Relaxed surfaces of RhGe3V12 (Fm-3)

Miller indices refer to the conventional cell with roughly a = 9.5 Å. A slab's termination, or an adsorbate's site, needn't be the most stable one. Unless it was free, the lattice is the bulk crystal's, which may come from another functional.

A (100) slab (6 Ge, 2 Rh and 24 V atoms), relaxed in RPBE with the first 16 atoms held:
32
Lattice="6.7834 0 0 0 6.7834 0 0 0 22.9871" pbc="T T F"
V 4.963 1.821 6.183
V 1.821 4.963 6.183
Ge 0 0 7.075
Rh 3.392 3.392 7.166
V 2.567 0.787 7.306
V 0.787 2.567 7.306
V 5.997 4.217 7.306
V 4.217 5.997 7.306
V 5.109 1.674 8.432
V 1.674 5.109 8.432
Ge 3.392 0 9.63
V 0.849 0.849 9.599
Ge 0 3.392 9.63
V 5.934 5.934 9.599
V 2.542 2.542 9.66
V 4.241 4.241 9.66
V 5.096 1.687 10.907
V 1.687 5.096 10.907
Rh 0 0 12.022
V 2.579 0.872 12.025
V 0.872 2.579 12.025
Ge 3.392 3.392 11.978
V 5.912 4.204 12.025
V 4.204 5.912 12.025
V 5.037 1.746 13.404
V 1.746 5.037 13.404
V 2.476 2.476 14.22
V 4.308 4.308 14.22
V 0.867 0.867 14.253
V 5.916 5.916 14.253
Ge 3.392 0 14.518
Ge 0 3.392 14.518

A (100) slab with CO added as an adsorbate (1 C, 6 Ge, 1 O, 2 Rh and 24 V atoms), relaxed in RPBE with the first 16 atoms held:
34
Lattice="6.7834 0 0 0 6.7834 0 0 0 22.9871" pbc="T T F"
Ge 3.392 0 5.974
Ge 0 3.392 5.974
V 0.866 0.866 6.229
V 5.917 5.917 6.229
V 2.472 2.472 6.255
V 4.311 4.311 6.255
V 5.042 1.741 7.095
V 1.741 5.042 7.095
Rh 0 0 8.459
V 2.567 0.868 8.459
V 0.868 2.567 8.459
Ge 3.392 3.392 8.459
V 5.915 4.216 8.459
V 4.216 5.915 8.459
V 5.066 1.718 9.66
V 1.718 5.066 9.66
Ge 3.393 0.003 10.795
Ge 0.003 3.391 10.841
V 4.235 4.245 10.849
V 0.829 0.826 10.882
V 2.549 2.541 10.857
V 5.952 5.949 10.896
V 5.113 1.616 12.065
V 1.69 5.158 12.09
V 2.619 0.802 13.166
V 0.841 2.523 13.185
V 5.948 4.261 13.195
V 4.18 6.015 13.171
Rh 3.413 3.374 13.313
Ge 0.004 6.781 13.388
V 1.455 4.616 14.417
V 5.22 2.091 14.484
C 0.019 3.368 14.998
O 6.11 2.826 15.994

A (100) slab (6 Ge, 2 Rh and 24 V atoms), relaxed in RPBE with the first 16 atoms held:
32
Lattice="6.7834 0 0 0 6.7834 0 0 0 22.9871" pbc="T T F"
Ge 3.392 0 5.974
Ge 0 3.392 5.974
V 0.866 0.866 6.229
V 5.917 5.917 6.229
V 2.472 2.472 6.255
V 4.311 4.311 6.255
V 5.042 1.741 7.095
V 1.741 5.042 7.095
Rh 0 0 8.459
V 2.567 0.868 8.459
V 0.868 2.567 8.459
Ge 3.392 3.392 8.459
V 5.915 4.216 8.459
V 4.216 5.915 8.459
V 5.066 1.718 9.66
V 1.718 5.066 9.66
Ge 3.391 0 10.824
Ge 0 3.391 10.826
V 0.836 0.838 10.886
V 2.542 2.544 10.852
V 4.242 4.24 10.851
V 5.946 5.945 10.886
V 5.123 1.656 12.11
V 1.657 5.125 12.11
V 2.572 0.785 13.182
V 0.786 2.564 13.181
V 5.994 4.215 13.18
V 4.209 5.995 13.182
Rh 3.392 3.391 13.343
Ge 6.782 6.782 13.429
V 4.958 1.817 14.334
V 1.81 4.951 14.335
